Relaxed structures from a DFT study of O on N's site beside a vacancy of N in free-standing monolayer h-BN

They can include metastable forms and reference structures, such as a clean host or a free molecule. Learned potentials proposed many of the starting structures, and made any amorphous part.

A slab (B81N79O, charge +1, net moment 1 μB), relaxed in HSE06:
161
Lattice="22.4557 0 0 -11.2278 19.4472 0 0 0 16" pbc="T T F"
B 0.081 0.007 8.009
B 12.482 -0.001 8.004
B 14.977 0.012 8.002
B 17.483 0.038 8.004
B 20.037 0.142 8.008
O 0.144 1.394 8.005
N 2.557 1.406 8.019
N 5.025 1.423 8.02
N 7.503 1.43 8.016
N 9.985 1.435 8.008
N 12.469 1.442 8.001
N 14.956 1.454 7.997
N 17.449 1.478 7.998
N 20.025 1.678 8.006
B 1.327 2.089 8.014
B 3.794 2.14 8.021
B 6.265 2.152 8.018
B 8.743 2.158 8.011
B 11.222 2.163 8.003
B 13.702 2.171 7.996
B 16.179 2.187 7.993
B 18.647 2.221 7.994
B -1.558 2.825 8.007
N 1.259 3.525 8.018
N 3.757 3.578 8.021
N 6.245 3.593 8.017
N 8.729 3.6 8.009
N 11.209 3.605 7.999
N 13.685 3.612 7.991
N 16.149 3.623 7.986
N 18.583 3.645 7.981
B 0.019 4.19 8.018
B 2.515 4.284 8.02
B 5.004 4.312 8.019
B 7.487 4.322 8.012
B 9.967 4.329 8.002
B 12.442 4.335 7.992
B 14.909 4.345 7.986
B 19.807 4.311 7.986
B 17.353 4.368 7.981
N -0.047 5.626 8.014
N -2.535 5.713 7.989
N 2.48 5.715 8.02
N 4.983 5.749 8.018
N 7.476 5.763 8.01
N 9.963 5.77 7.999
N 12.446 5.776 7.988
N 14.928 5.782 7.981
N 17.41 5.788 7.979
B -1.273 6.418 8.002
B 1.223 6.408 8.017
B 3.735 6.46 8.019
B 6.231 6.482 8.014
B 8.719 6.492 8.004
B 11.203 6.498 7.992
B 13.684 6.504 7.983
B 16.165 6.511 7.98
B 18.667 6.477 7.984
N -3.761 7.905 7.987
N -1.259 7.855 8.002
N 1.226 7.854 8.015
N 3.73 7.897 8.018
N 6.227 7.922 8.013
N 8.718 7.933 8.003
N 11.207 7.939 7.991
N 13.697 7.941 7.983
N 16.19 7.939 7.981
B -2.504 8.61 7.994
B -0.01 8.595 8.008
B 2.48 8.606 8.016
B 4.98 8.636 8.016
B 17.445 8.642 7.984
B 7.474 8.653 8.009
B 9.963 8.66 7.998
B 12.451 8.662 7.987
B 14.942 8.662 7.982
N -2.494 10.048 7.996
N -0.002 10.037 8.007
N -4.996 10.075 7.988
N 2.488 10.051 8.013
N 4.984 10.079 8.014
N 7.477 10.095 8.009
N 9.967 10.102 7.999
N 12.46 10.102 7.99
N 14.956 10.096 7.986
B -3.741 10.784 7.993
B -1.245 10.773 8.001
B 1.246 10.775 8.009
B 3.737 10.793 8.013
B 6.232 10.814 8.011
B 8.723 10.823 8.005
B 11.214 10.823 7.996
B 13.709 10.818 7.99
B 16.211 10.803 7.989
N -6.235 12.239 7.995
N -3.733 12.222 7.997
N -1.238 12.214 8.002
N 1.255 12.22 8.007
N 3.749 12.239 8.011
N 6.241 12.26 8.01
N 8.73 12.268 8.006
N 11.221 12.266 7.999
N 13.718 12.256 7.995
B -4.98 12.949 7.999
B -2.483 12.942 8.001
B 0.01 12.943 8.005
B -7.482 12.962 7.997
B 2.502 12.955 8.008
B 4.996 12.977 8.01
B 7.487 12.991 8.008
B 9.977 12.99 8.003
B 12.472 12.979 7.999
N -7.474 14.4 8.003
N -4.974 14.388 8.004
N -2.478 14.383 8.005
N 0.016 14.387 8.005
N 2.512 14.401 8.007
N 5.01 14.427 8.008
N 7.5 14.442 8.008
N 9.984 14.438 8.006
N 12.478 14.422 8.003
B -8.719 15.12 8.006
B -6.219 15.108 8.007
B -3.723 15.106 8.007
B -1.23 15.108 8.006
B 1.262 15.116 8.006
B 3.758 15.134 8.007
B 11.234 15.149 8.006
B 6.257 15.164 8.008
B 8.745 15.168 8.008
N -6.211 16.548 8.012
N -3.72 16.547 8.011
N -8.71 16.56 8.01
N -1.228 16.55 8.008
N 1.267 16.56 8.006
N 3.767 16.58 8.006
N 6.276 16.621 8.008
N 8.759 16.628 8.008
N 11.241 16.6 8.008
B -9.949 17.278 8.01
B -7.452 17.264 8.013
B -4.962 17.267 8.014
B -2.473 17.271 8.011
B 0.017 17.277 8.007
B 2.511 17.288 8.005
B 5.011 17.311 8.006
B 10.005 17.344 8.009
B 7.524 17.363 8.008
N -9.931 18.72 8.012
N -7.442 18.703 8.017
N -4.96 18.709 8.017
N -2.475 18.713 8.013
N 0.014 18.72 8.007
N 2.509 18.732 8.004
N 5.016 18.756 8.005
N 7.553 18.838 8.008
N 10.026 18.819 8.009
B -8.672 19.415 8.016
B -6.197 19.427 8.018
B -3.717 19.434 8.016
B -1.233 19.44 8.01

A slab (B81N79O), relaxed in HSE06:
161
Lattice="22.4557 0 0 -11.2278 19.4472 0 0 0 16" pbc="T T F"
N 18.544 3.653 7.381
B 17.335 4.369 7.439
N 16.124 3.627 7.542
N 17.39 5.799 7.487
B 18.678 2.252 7.647
B 14.897 4.348 7.635
B 19.786 4.286 7.569
N -2.564 5.716 7.642
N 14.912 5.789 7.634
B 16.157 6.515 7.594
B 18.661 6.475 7.591
N 17.458 1.496 7.722
B 16.188 2.194 7.663
N -3.77 7.909 7.698
N 16.179 7.947 7.687
B 17.443 8.642 7.727
N 14.958 1.46 7.767
B 13.705 2.174 7.797
N 13.673 3.615 7.751
B 12.437 4.338 7.839
N 12.437 5.78 7.835
B 13.677 6.508 7.754
N 13.687 7.948 7.8
B -2.504 8.589 7.811
B 14.938 8.665 7.778
N -4.999 10.077 7.818
B 12.49 0.002 7.926
B 14.988 0.023 7.859
B 17.503 0.07 7.873
N 12.471 1.444 7.891
N 20.052 1.759 7.889
B -1.554 3.074 7.909
N 11.206 3.607 7.936
B -1.285 6.364 7.853
B 11.198 6.501 7.93
N -1.266 7.829 7.878
N 11.201 7.944 7.946
B 12.446 8.667 7.895
N -2.494 10.037 7.867
N 12.455 10.108 7.94
N 14.952 10.101 7.854
B -3.738 10.775 7.868
B -1.245 10.758 7.928
B 13.707 10.823 7.925
B 16.211 10.803 7.868
N -6.233 12.239 7.941
N -3.73 12.217 7.927
N 2.516 18.737 7.912
N 5.026 18.773 7.901
B 20.07 0.238 8.036
N 9.99 1.435 8.029
B 11.225 2.164 7.95
B 9.966 4.33 8.014
N -0.059 5.576 8.035
N 9.959 5.773 8.009
B -0.022 8.566 7.969
B 9.958 8.664 8.016
N -0.006 10.022 7.966
N 9.963 10.108 8.03
B 1.24 10.762 8.005
B 11.211 10.831 8.002
N -1.235 12.206 7.95
N 1.256 12.213 7.995
N 3.749 12.239 8.043
N 11.218 12.275 8.035
N 13.717 12.261 7.984
B -4.976 12.944 7.961
B -2.479 12.934 7.955
B 0.012 12.936 7.975
B -7.479 12.963 7.993
B 2.502 12.953 8.012
B 12.471 12.988 8.034
N -4.967 14.384 8.022
N -2.472 14.378 7.992
N 0.021 14.383 7.981
N 2.516 14.402 7.996
N 5.015 14.438 8.029
B -3.716 15.101 8.03
B -1.224 15.104 7.995
B 1.268 15.116 7.983
B 3.763 15.143 8
B 6.264 15.188 8.037
N -1.22 16.548 8.012
N 1.273 16.561 7.972
N 3.775 16.589 7.971
N 6.287 16.645 8.011
B 0.024 17.277 7.988
B 2.519 17.295 7.952
B 5.023 17.332 7.964
B 7.539 17.409 8.028
N 0.021 18.72 7.981
N 7.574 18.881 7.977
B -1.226 19.439 8.03
B 8.748 2.157 8.098
N 8.731 3.6 8.096
B -0.03 4.076 8.15
N 7.474 5.763 8.141
B 1.19 6.365 8.108
B 8.714 6.493 8.074
N 1.214 7.83 8.054
N 3.721 7.889 8.139
N 6.221 7.921 8.138
N 8.713 7.936 8.068
B 2.463 8.585 8.085
B 4.969 8.631 8.128
B 7.466 8.654 8.101
N 2.483 10.04 8.052
N 4.98 10.077 8.098
N 7.473 10.1 8.089
B 3.73 10.787 8.066
B 6.226 10.818 8.089
B 8.719 10.831 8.064
N 6.241 12.267 8.073
N 8.728 12.278 8.069
B 4.996 12.985 8.05
B 7.486 13.006 8.071
B 9.976 13.004 8.064
N -7.468 14.399 8.06
N 12.479 14.429 8.086
N 7.503 14.459 8.063
N 9.985 14.453 8.086
B -8.713 15.122 8.109
B -6.212 15.105 8.075
B 8.749 15.195 8.078
B 11.235 15.167 8.113
N -6.2 16.542 8.147
N -3.71 16.542 8.077
N 8.767 16.654 8.081
B -4.953 17.263 8.141
B -2.465 17.268 8.057
B 10.011 17.383 8.147
N -2.466 18.71 8.08
B -3.708 19.431 8.149
N 7.513 1.427 8.168
B 6.272 2.148 8.238
N 6.251 3.59 8.233
B 7.486 4.32 8.158
N 2.47 5.7 8.213
N 4.979 5.745 8.222
B 3.718 6.446 8.194
B 6.223 6.478 8.169
N -8.698 16.555 8.186
N 11.244 16.614 8.168
B -9.939 17.281 8.228
B -7.442 17.26 8.214
N -4.947 18.703 8.194
N 10.037 18.852 8.197
N 5.04 1.416 8.305
N 3.766 3.571 8.344
B 2.502 4.265 8.317
B 5.001 4.305 8.269
N -9.911 18.705 8.342
N -7.424 18.694 8.303
B -6.185 19.422 8.273
B 0.101 0.011 8.393
N 2.578 1.393 8.442
B 3.801 2.133 8.368
N 1.269 3.508 8.37
B -8.659 19.408 8.379
B 1.331 2.077 8.493
O 0.184 1.351 8.619

A slab (B81N79O, charge -1, net moment 1 μB), relaxed in r2SCAN+rVV10:
161
Lattice="22.4948 0 0 -11.2474 19.4811 0 0 0 16" pbc="T T F"
N 18.594 3.647 7.364
B 17.396 4.359 7.409
N 17.432 5.802 7.436
N 16.163 3.625 7.498
B 19.873 4.278 7.496
N -2.553 5.738 7.537
B 16.203 6.515 7.534
B 18.715 6.478 7.51
N 17.484 1.483 7.641
B 16.228 2.187 7.598
B 18.734 2.235 7.587
B 14.94 4.346 7.58
N 14.947 5.793 7.577
N -3.77 7.926 7.604
N 16.215 7.957 7.612
B 17.483 8.652 7.64
N 14.981 1.455 7.689
B 13.734 2.172 7.722
N 13.702 3.617 7.684
B -1.276 6.377 7.738
B 13.713 6.512 7.689
N 13.718 7.957 7.729
B -2.501 8.606 7.703
B 14.974 8.674 7.701
N -5.005 10.096 7.723
B 12.51 -0.001 7.836
B 15.012 0.017 7.768
B 17.53 0.061 7.778
N 12.491 1.443 7.809
N 20.073 1.711 7.793
B -1.483 3.159 7.78
B 12.467 4.34 7.77
N 12.465 5.786 7.769
N -1.262 7.86 7.763
B 12.476 8.677 7.823
N -2.497 10.064 7.756
N 14.982 10.116 7.772
B -3.742 10.795 7.764
B -1.246 10.781 7.815
B 13.736 10.838 7.845
B 16.244 10.82 7.778
N -3.737 12.243 7.823
N -1.238 12.234 7.839
B -2.484 12.96 7.848
N 2.513 18.764 7.816
N 5.024 18.793 7.803
B 20.094 0.251 7.943
B 11.247 2.165 7.874
N 11.229 3.611 7.864
B 9.986 4.333 7.947
N -0.052 5.605 7.927
N 9.98 5.78 7.944
B 11.224 6.507 7.863
N 11.225 7.954 7.877
B -0.02 8.585 7.858
B 9.979 8.675 7.947
N -0.003 10.05 7.854
N 12.481 10.122 7.864
B 1.242 10.782 7.898
B 11.235 10.847 7.928
N 1.257 12.238 7.886
N -6.243 12.261 7.85
N 3.755 12.259 7.944
N 13.743 12.28 7.904
B -7.491 12.986 7.91
B -4.984 12.969 7.866
B 0.011 12.961 7.865
B 2.505 12.975 7.907
N -4.977 14.411 7.931
N -2.479 14.407 7.888
N 0.018 14.41 7.873
N 2.517 14.425 7.89
N 5.021 14.457 7.931
B -3.725 15.13 7.936
B -1.229 15.131 7.891
B 1.267 15.142 7.877
B 3.767 15.166 7.897
B 6.272 15.21 7.942
N -1.226 16.577 7.913
N 1.27 16.588 7.869
N 3.774 16.611 7.868
N 6.291 16.663 7.913
B 0.021 17.306 7.89
B 2.52 17.322 7.851
B 5.027 17.356 7.864
B 7.548 17.436 7.935
N 0.016 18.751 7.889
N 7.573 18.893 7.883
B -1.23 19.472 7.947
N 10.007 1.436 7.953
B 8.762 2.159 8.033
N 8.748 3.604 8.034
B -0.06 4.058 8.048
B 1.183 6.373 8.015
B 8.732 6.5 8.012
N 1.22 7.852 7.954
N 8.732 7.947 8.002
B 2.465 8.599 7.991
B 7.48 8.665 8.032
N 2.489 10.061 7.953
N 4.99 10.093 8.014
N 7.488 10.114 8.015
N 9.984 10.122 7.958
B 3.736 10.804 7.972
B 6.237 10.833 8.008
B 8.736 10.847 7.99
N 6.252 12.285 7.986
N 8.745 12.296 7.991
N 11.241 12.293 7.96
B 5.004 13.005 7.956
B 7.5 13.027 7.987
B 9.995 13.027 7.988
B 12.495 13.011 7.959
N -7.481 14.424 7.982
N 7.516 14.479 7.976
N 10.004 14.475 8.01
N 12.502 14.453 8.015
B -6.224 15.134 7.996
B -8.729 15.152 8.039
B 8.764 15.224 7.995
B 11.255 15.196 8.042
N -3.719 16.573 7.992
N 8.781 16.677 7.997
B -2.473 17.299 7.969
N -2.473 18.743 8.001
N 7.526 1.428 8.111
B 7.499 4.325 8.105
N 2.476 5.711 8.15
N 7.489 5.771 8.086
B 3.717 6.452 8.13
B 6.232 6.485 8.113
N 3.729 7.902 8.06
N 6.234 7.933 8.072
B 4.975 8.642 8.051
N -8.714 16.585 8.127
N -6.213 16.572 8.078
N 11.265 16.641 8.105
B -4.965 17.295 8.071
B 10.027 17.422 8.077
N -4.957 18.736 8.136
N 10.054 18.879 8.137
B -3.717 19.465 8.084
B 6.28 2.15 8.197
N 6.263 3.595 8.192
B 5.004 4.31 8.234
N 4.989 5.754 8.173
B -9.96 17.317 8.174
B -7.458 17.294 8.159
B -6.201 19.458 8.233
N 5.049 1.417 8.277
N 3.774 3.577 8.327
B 2.493 4.268 8.289
N -9.931 18.739 8.306
N -7.439 18.727 8.266
B 0.088 0.02 8.363
N 2.582 1.396 8.441
B 3.801 2.138 8.355
N 1.275 3.516 8.358
B -8.681 19.448 8.356
B 1.324 2.094 8.495
O 0.182 1.35 8.636

A slab (B81N79O, charge -1, net moment 1 μB), relaxed in HSE06:
161
Lattice="22.4557 0 0 -11.2278 19.4472 0 0 0 16" pbc="T T F"
N 18.561 3.642 7.371
B 17.364 4.353 7.399
N 17.401 5.793 7.422
N 16.133 3.62 7.473
B 14.912 4.34 7.545
B 19.836 4.272 7.514
N -2.55 5.729 7.544
N 14.919 5.785 7.542
B 16.174 6.505 7.507
B 18.682 6.467 7.503
N 17.453 1.482 7.632
B 16.199 2.185 7.577
B 18.701 2.234 7.59
N 13.677 3.612 7.642
N -3.764 7.914 7.589
N 16.185 7.945 7.582
B 17.452 8.638 7.615
B 14.986 0.018 7.742
N 14.955 1.453 7.659
B 13.709 2.17 7.683
B 12.444 4.334 7.726
N 12.441 5.778 7.727
B -1.275 6.367 7.741
B 13.687 6.502 7.65
N 13.692 7.945 7.694
B -2.497 8.592 7.69
B 14.946 8.66 7.669
N -2.493 10.047 7.736
N -4.997 10.08 7.695
N 14.954 10.1 7.741
B -3.736 10.778 7.736
B 16.215 10.802 7.747
B 12.487 0 7.796
B 17.5 0.062 7.77
N 12.468 1.441 7.765
N 20.039 1.714 7.801
B 11.226 2.162 7.828
B -1.489 3.145 7.798
N 11.207 3.606 7.819
B 11.203 6.498 7.827
N -1.261 7.847 7.758
N 11.204 7.942 7.848
B 12.452 8.664 7.793
N -0.004 10.033 7.842
N 12.457 10.106 7.84
B -1.244 10.762 7.796
B 13.711 10.821 7.819
N -6.234 12.241 7.818
N -3.731 12.223 7.79
N -1.236 12.214 7.813
B -4.976 12.947 7.831
B -2.48 12.938 7.815
B 0.011 12.939 7.842
N 0.018 14.386 7.843
N 1.268 16.56 7.837
B 2.516 17.293 7.824
N 0.016 18.719 7.846
N 2.509 18.732 7.784
N 5.015 18.762 7.788
B 20.058 0.254 7.946
N 9.988 1.434 7.907
B 9.967 4.327 7.907
N -0.054 5.593 7.929
N 9.961 5.771 7.909
B -0.021 8.571 7.852
B 9.96 8.662 7.927
N 2.483 10.044 7.95
N 9.965 10.106 7.945
B 1.239 10.764 7.889
B 11.214 10.83 7.912
N 1.255 12.218 7.872
N 3.747 12.239 7.942
N 11.22 12.273 7.949
N 13.718 12.26 7.881
B -7.479 12.964 7.882
B 2.5 12.954 7.897
B 12.472 12.989 7.943
N -4.969 14.387 7.894
N -2.475 14.383 7.85
N 2.513 14.401 7.875
N 5.012 14.434 7.93
B -3.719 15.104 7.896
B -1.227 15.106 7.853
B 1.265 15.116 7.851
B 3.76 15.141 7.887
B 6.261 15.186 7.943
N -3.713 16.545 7.949
N -1.225 16.549 7.872
N 3.768 16.584 7.853
N 6.28 16.637 7.912
B -2.469 17.269 7.925
B 0.021 17.277 7.85
B 5.018 17.328 7.853
B 7.534 17.409 7.937
N 7.56 18.864 7.883
B -1.229 19.439 7.901
B 8.746 2.156 7.991
N 8.732 3.599 7.996
B -0.063 4.051 8.047
B 1.178 6.361 8.013
B 8.715 6.49 7.987
N 1.216 7.838 7.951
N 8.715 7.935 7.985
B 2.459 8.584 7.989
B 4.965 8.628 8.049
B 7.466 8.652 8.023
N 4.98 10.077 8.015
N 7.474 10.098 8.012
B 3.728 10.786 7.971
B 6.225 10.816 8.009
B 8.72 10.83 7.985
N 6.24 12.265 7.99
N 8.729 12.276 7.992
B 4.994 12.984 7.956
B 7.486 13.006 7.99
B 9.976 13.005 7.985
N -7.469 14.4 7.955
N 12.48 14.429 8.002
N 7.502 14.456 7.98
N 9.985 14.451 8.01
B -8.714 15.126 8.019
B -6.214 15.109 7.963
B 8.748 15.199 7.999
B 11.234 15.171 8.037
N -6.202 16.544 8.044
N 8.765 16.651 8.001
B -4.956 17.265 8.032
N -2.469 18.711 7.955
B -3.711 19.432 8.042
N 7.512 1.427 8.072
B 7.485 4.318 8.076
N 2.47 5.701 8.142
N 7.475 5.762 8.063
B 3.709 6.441 8.123
B 6.22 6.475 8.098
N 3.721 7.89 8.057
N 6.222 7.92 8.065
N -8.699 16.556 8.108
N 11.244 16.613 8.101
B -7.445 17.264 8.133
B 10.008 17.394 8.078
N -4.949 18.704 8.097
N 10.036 18.849 8.138
N 5.041 1.415 8.248
B 6.269 2.147 8.164
N 6.252 3.589 8.165
B 4.995 4.303 8.214
N 4.98 5.745 8.159
B -9.942 17.287 8.164
N -7.425 18.694 8.241
B -6.189 19.424 8.202
B 3.796 2.134 8.333
N 1.272 3.509 8.343
N 3.767 3.571 8.308
B 2.487 4.26 8.274
N -9.913 18.706 8.296
B -8.664 19.414 8.338
B 0.09 0.019 8.359
N 2.58 1.393 8.424
B 1.323 2.09 8.482
O 0.187 1.346 8.629

A slab (B81N79O, charge -2), relaxed in r2SCAN+rVV10:
161
Lattice="22.4948 0 0 -11.2474 19.4811 0 0 0 16" pbc="T T F"
O 0.177 1.344 7.335
N 2.578 1.397 7.548
B 1.312 2.106 7.481
B 3.794 2.14 7.641
N 1.27 3.519 7.626
B 0.08 0.029 7.66
N 5.048 1.417 7.73
N 3.772 3.578 7.66
B 2.477 4.265 7.705
N -9.935 18.741 7.729
B -8.687 19.454 7.665
B 6.276 2.151 7.815
N 6.263 3.595 7.814
B 4.997 4.309 7.767
N 4.988 5.754 7.837
N -7.442 18.729 7.767
B -6.205 19.461 7.793
N 7.524 1.429 7.918
B 7.496 4.324 7.909
N 2.474 5.712 7.884
N 7.489 5.771 7.93
B 3.707 6.447 7.902
B 6.227 6.483 7.904
N -8.715 16.587 7.929
N 11.264 16.64 7.946
B -9.963 17.324 7.873
B -7.462 17.3 7.893
N -4.96 18.738 7.909
N 10.053 18.876 7.913
B 8.76 2.159 7.997
N 8.748 3.604 7.987
B -0.081 4.038 8.039
B 1.172 6.37 8.048
B 8.731 6.498 8.01
N 3.728 7.904 7.985
N 6.234 7.933 7.958
N 8.733 7.946 8.024
B 4.971 8.639 7.99
B 7.478 8.663 8.001
N 4.988 10.094 8.038
N 7.488 10.113 8.025
B 6.235 10.832 8.041
N 10.003 14.473 8.043
N 12.503 14.453 8.043
B -8.73 15.156 8.023
B 11.254 15.199 8.011
N -6.215 16.575 7.985
B -4.968 17.299 7.991
B 10.025 17.427 7.976
B -3.721 19.467 7.96
B 20.087 0.252 8.125
N 10.005 1.436 8.087
B 9.987 4.332 8.077
N 9.981 5.779 8.079
N 1.22 7.859 8.12
B 2.461 8.598 8.073
B 9.981 8.673 8.084
N 2.488 10.064 8.118
N 9.985 10.121 8.082
B 3.734 10.804 8.093
B 8.736 10.846 8.052
B 11.236 10.846 8.118
N 3.753 12.26 8.125
N 6.251 12.284 8.069
N 8.745 12.295 8.056
N 11.242 12.292 8.09
B 5.001 13.004 8.107
B 7.499 13.026 8.067
B 9.995 13.027 8.063
B 12.496 13.011 8.098
N -7.482 14.427 8.087
N 5.017 14.455 8.134
N 7.514 14.477 8.081
B -6.226 15.139 8.076
B -3.728 15.134 8.145
B 6.27 15.209 8.118
B 8.763 15.225 8.059
N -3.722 16.576 8.081
N 6.285 16.657 8.146
N 8.779 16.674 8.06
B -2.476 17.302 8.101
B 7.543 17.434 8.124
N -2.476 18.745 8.055
B -1.233 19.473 8.102
B 12.507 -0.001 8.216
N 12.489 1.442 8.231
B 11.246 2.165 8.163
N 11.229 3.61 8.165
N -0.049 5.616 8.156
B 11.227 6.505 8.165
N 11.227 7.952 8.154
B -0.019 8.589 8.234
B 12.48 8.674 8.219
N -0.002 10.059 8.237
N 12.483 10.121 8.182
B 1.241 10.785 8.184
B 13.739 10.837 8.213
N 1.256 12.243 8.199
N -6.243 12.264 8.229
N 13.744 12.28 8.158
B -7.49 12.988 8.16
B -4.985 12.972 8.221
B -2.485 12.964 8.247
B 0.01 12.964 8.227
B 2.503 12.976 8.17
N -4.979 14.415 8.151
N -2.481 14.412 8.201
N 0.016 14.414 8.214
N 2.514 14.426 8.186
B -1.232 15.135 8.194
B 1.265 15.144 8.201
B 3.764 15.166 8.172
N -1.23 16.58 8.163
N 1.266 16.589 8.203
N 3.769 16.609 8.197
B 0.018 17.308 8.18
B 2.517 17.322 8.215
B 5.023 17.354 8.195
N 0.013 18.751 8.169
N 2.508 18.762 8.239
N 5.017 18.788 8.25
N 7.563 18.88 8.176
B 15.01 0.015 8.278
B 17.528 0.057 8.277
N 14.979 1.452 8.345
N 20.071 1.684 8.294
B 13.736 2.171 8.31
N 13.705 3.615 8.343
B 12.472 4.337 8.258
N 12.468 5.785 8.26
B 13.721 6.507 8.345
N -1.257 7.872 8.339
N 13.721 7.955 8.314
N -2.495 10.072 8.34
N 14.984 10.115 8.292
B -6.247 10.819 8.297
B -3.74 10.798 8.327
B -1.245 10.785 8.28
N -3.738 12.249 8.27
N -1.239 12.241 8.258
N 17.481 1.476 8.403
B 16.233 2.184 8.434
B -1.437 3.179 8.378
B 14.95 4.341 8.447
B -1.267 6.379 8.359
N 16.219 7.955 8.447
B -2.495 8.609 8.394
B 17.491 8.648 8.435
B 14.981 8.67 8.354
N -5.003 10.098 8.359
B 18.745 2.229 8.464
N 16.168 3.621 8.525
N 14.952 5.79 8.455
B 16.217 6.507 8.515
N -3.765 7.928 8.479
B 17.416 4.348 8.619
B 19.919 4.26 8.61
N -2.54 5.742 8.564
N 17.439 5.798 8.616
B 18.734 6.469 8.566
N 18.605 3.639 8.665

A slab (B81N79O, charge -2), relaxed in HSE06:
161
Lattice="22.4557 0 0 -11.2278 19.4472 0 0 0 16" pbc="T T F"
N 18.568 3.636 7.341
B 17.383 4.343 7.39
B 19.88 4.256 7.41
N 17.407 5.791 7.403
B 18.711 2.228 7.539
N 16.137 3.616 7.483
N -2.538 5.735 7.454
B 16.187 6.498 7.505
B 18.7 6.46 7.455
N -3.759 7.917 7.548
N 17.45 1.475 7.598
B 16.204 2.181 7.573
B -1.446 3.166 7.644
B 14.922 4.335 7.566
N 14.924 5.782 7.561
N 16.19 7.944 7.578
B -2.492 8.595 7.635
B 17.46 8.635 7.596
B 14.984 0.016 7.738
B 17.498 0.059 7.725
N 14.953 1.45 7.669
N 20.037 1.687 7.71
B 13.712 2.168 7.711
N 13.68 3.61 7.674
B -1.267 6.37 7.657
B 13.695 6.498 7.67
N -1.257 7.86 7.682
N 13.696 7.943 7.702
B 14.954 8.656 7.669
N -4.994 10.082 7.68
N -2.492 10.056 7.699
N 14.957 10.099 7.736
B -6.237 10.802 7.741
B -3.734 10.78 7.717
B 12.486 0 7.821
N 12.468 1.441 7.8
B 12.449 4.331 7.761
N 12.445 5.776 7.754
B 11.207 6.495 7.845
B -0.02 8.575 7.783
B 12.457 8.661 7.793
N -0.003 10.042 7.789
N 12.46 10.105 7.83
B -1.244 10.767 7.758
B 1.239 10.767 7.836
B 13.715 10.82 7.809
N -6.232 12.243 7.817
N -3.732 12.228 7.784
N -1.237 12.221 7.79
N 1.254 12.222 7.83
B -4.976 12.95 7.834
B -2.481 12.942 7.809
B 0.009 12.942 7.817
N 0.016 14.39 7.837
N 2.51 14.402 7.841
B 1.263 15.118 7.84
B 3.758 15.141 7.845
N 1.265 16.561 7.841
N 3.763 16.581 7.822
B 2.513 17.293 7.817
B 5.015 17.326 7.814
N 2.504 18.731 7.79
N 5.009 18.757 7.758
N 7.552 18.851 7.822
B 20.052 0.256 7.875
B 11.227 2.162 7.871
N 11.209 3.605 7.86
B 9.969 4.326 7.943
N -0.052 5.605 7.85
N 9.963 5.77 7.932
N 1.217 7.845 7.884
N 11.207 7.94 7.851
B 2.455 8.583 7.928
B 9.962 8.659 7.915
N 2.483 10.047 7.888
N 9.966 10.105 7.916
B 3.726 10.785 7.909
B 6.224 10.814 7.95
B 8.72 10.828 7.941
B 11.216 10.829 7.887
N 3.747 12.24 7.882
N 6.24 12.264 7.925
N 8.729 12.275 7.937
N 11.221 12.272 7.916
N 13.719 12.26 7.869
B -7.478 12.966 7.879
B 2.499 12.955 7.851
B 4.993 12.982 7.894
B 7.486 13.005 7.927
B 9.977 13.006 7.937
B 12.474 12.99 7.92
N -4.97 14.39 7.909
N -2.476 14.387 7.863
N 5.01 14.431 7.871
N 7.501 14.453 7.914
B -3.721 15.107 7.919
B -1.229 15.109 7.866
B 6.259 15.184 7.881
B 8.748 15.201 7.938
N -1.227 16.551 7.899
N 6.275 16.63 7.855
N 8.764 16.647 7.939
B 0.019 17.278 7.873
B 7.531 17.407 7.874
N 0.014 18.719 7.881
B -1.23 19.44 7.948
N 9.988 1.434 7.956
B 8.745 2.156 8.039
N 8.732 3.599 8.037
B -0.088 4.032 7.961
B 1.167 6.358 7.951
B 8.715 6.488 7.993
N 3.721 7.89 8.007
N 6.221 7.919 8.032
N 8.716 7.934 7.972
B 4.961 8.625 8.001
B 7.464 8.649 7.991
N 4.979 10.077 7.954
N 7.474 10.097 7.965
N -7.469 14.401 7.957
N 12.48 14.429 7.978
N 9.986 14.45 7.959
B -8.715 15.129 8.01
B -6.215 15.112 7.977
B 11.234 15.174 8
N -3.715 16.547 7.985
B -2.471 17.272 7.963
B 10.008 17.399 8.028
N -2.47 18.712 8.005
N 7.512 1.427 8.123
B 7.482 4.318 8.105
N 2.468 5.702 8.108
N 7.475 5.762 8.073
B 3.699 6.436 8.09
B 6.214 6.473 8.091
N -6.203 16.546 8.07
N -8.7 16.558 8.105
N 11.244 16.613 8.066
B -9.945 17.294 8.148
B -7.448 17.269 8.15
B -4.959 17.268 8.068
N -4.95 18.705 8.144
N 10.035 18.846 8.09
B -3.713 19.434 8.092
B 6.265 2.148 8.211
N 6.251 3.59 8.2
B 4.987 4.302 8.235
N 4.978 5.745 8.156
B -6.193 19.427 8.245
B 0.081 0.029 8.345
N 5.04 1.416 8.296
N 3.765 3.572 8.338
B 2.471 4.257 8.284
N -9.917 18.708 8.288
N -7.428 18.696 8.269
B 3.788 2.137 8.37
N 1.267 3.513 8.359
B -8.672 19.421 8.356
N 2.574 1.396 8.461
B 1.31 2.103 8.514
O 0.179 1.341 8.659
